Relaxed surfaces of LaPd3Au2 (P6/mmm)

Miller indices refer to the conventional cell with roughly a = 5.5 Å, c = 4.5 Å. A slab's termination, or an adsorbate's site, needn't be the most stable one. Unless it was free, the lattice is the bulk crystal's, which may come from another functional.

A (10-11) slab (6 Au, 3 La and 9 Pd atoms), relaxed in RPBE with the first 11 atoms held:
18
Lattice="5.5849 0 0 2.7925 6.638 0 0 0 24.4737" pbc="T T F"
Pd 4.245 6.218 6.705
Pd 6.925 6.218 6.705
La 5.585 3.527 7.111
Au 2.792 1.87 7.531
Pd 2.792 4.556 8.209
Au 5.585 0.739 8.761
Pd 1.396 2.909 9.883
Pd 4.189 2.909 9.883
La 5.585 6.228 9.883
Au 2.792 5.053 10.987
Pd 5.585 1.147 11.539
Au 5.585 3.865 12.087
La 2.792 2.583 13.089
Pd 4.202 6.055 13.15
Pd 6.968 6.055 13.15
Au 5.585 1.504 14.413
Pd 5.585 4.232 14.767
Au 2.792 0.45 15.327

A (10-11) slab with H added as an adsorbate (6 Au, 1 H, 3 La and 9 Pd atoms), relaxed in RPBE with the first 9 atoms held:
19
Lattice="5.5849 0 0 2.7925 6.638 0 0 0 24.4737" pbc="T T F"
Au 2.792 0.458 6.65
Pd 5.585 4.231 7.202
Au 5.585 1.505 7.559
Pd 4.199 6.056 8.819
Pd 6.971 6.056 8.819
La 2.792 2.586 8.885
Au 5.585 3.878 9.883
Pd 5.585 1.147 10.435
Au 2.792 5.053 10.987
La 5.585 6.432 11.892
Pd 1.402 2.876 12.092
Pd 4.183 2.876 12.092
Au 5.585 0.727 13.229
Pd 2.792 4.577 13.761
Au 2.792 1.888 14.437
La 5.585 3.57 14.803
Pd 4.21 6.268 15.326
Pd 6.96 6.268 15.326
H 5.585 5.847 16.323

A (10-11) slab with H added as an adsorbate (6 Au, 1 H, 3 La and 9 Pd atoms), relaxed in RPBE with the first 11 atoms held:
19
Lattice="5.5849 0 0 2.7925 6.638 0 0 0 24.4737" pbc="T T F"
Pd 4.245 6.218 6.705
Pd 6.925 6.218 6.705
La 5.585 3.527 7.111
Au 2.792 1.87 7.531
Pd 2.792 4.556 8.209
Au 5.585 0.739 8.761
Pd 1.396 2.909 9.883
Pd 4.189 2.909 9.883
La 5.585 6.228 9.883
Au 2.792 5.053 10.987
Pd 5.585 1.147 11.539
Au 5.585 3.861 12.104
Pd 4.182 6.034 13.185
Pd 6.988 6.034 13.185
La 2.792 3.274 13.685
Au 5.585 1.6 14.335
Pd 5.585 4.329 14.844
Au 2.792 0.589 15.266
H 2.792 1.893 16.247

A (10-11) slab (6 Au, 3 La and 9 Pd atoms), relaxed in RPBE with the first 9 atoms held:
18
Lattice="5.5849 0 0 2.7925 6.638 0 0 0 24.4737" pbc="T T F"
Au 2.792 0.458 6.65
Pd 5.585 4.231 7.202
Au 5.585 1.505 7.559
Pd 4.199 6.056 8.819
Pd 6.971 6.056 8.819
La 2.792 2.586 8.885
Au 5.585 3.878 9.883
Pd 5.585 1.147 10.435
Au 2.792 5.053 10.987
La 5.585 6.421 11.935
Pd 1.399 2.875 12.096
Pd 4.186 2.875 12.096
Au 5.585 0.728 13.236
Pd 2.792 4.557 13.759
Au 2.792 1.865 14.458
La 5.585 3.599 14.832
Pd 4.238 6.216 15.293
Pd 6.932 6.216 15.293

A (10-11) slab with CO added as an adsorbate (6 Au, 1 C, 3 La, 1 O and 9 Pd atoms), relaxed in RPBE with the first 11 atoms held:
20
Lattice="5.5849 0 0 2.7925 6.638 0 0 0 24.4737" pbc="T T F"
Pd 4.245 6.218 6.705
Pd 6.925 6.218 6.705
La 5.585 3.527 7.111
Au 2.792 1.87 7.531
Pd 2.792 4.556 8.209
Au 5.585 0.739 8.761
Pd 1.396 2.909 9.883
Pd 4.189 2.909 9.883
La 5.585 6.228 9.883
Au 2.792 5.053 10.987
Pd 5.585 1.147 11.539
Au 5.578 3.861 12.129
La 2.782 2.466 12.979
Pd 6.945 6.064 13.141
Pd 4.202 6.045 13.158
Au 5.578 1.5 14.371
Pd 5.601 4.25 14.894
Au 2.788 0.48 15.335
C 5.689 3.63 16.685
O 5.757 3.329 17.798

A (10-11) slab (6 Au, 3 La and 9 Pd atoms), relaxed in RPBE with the first 9 atoms held:
18
Lattice="5.5849 0 0 2.7925 6.638 0 0 0 24.4737" pbc="T T F"
Au 2.792 0.458 6.65
Pd 5.585 4.231 7.202
Au 5.585 1.505 7.559
Pd 4.199 6.056 8.819
Pd 6.971 6.056 8.819
La 2.792 2.586 8.885
Au 5.585 3.878 9.883
Pd 5.585 1.147 10.435
Au 2.792 5.053 10.987
La 5.587 6.422 11.92
Pd 1.482 2.813 12.054
Pd 4.268 2.96 12.151
Au 5.596 0.734 13.226
Pd 2.696 4.583 13.767
Au 2.902 1.893 14.455
La 5.675 3.587 14.824
Pd 4.462 6.135 15.11
Pd 7.137 6.356 15.441
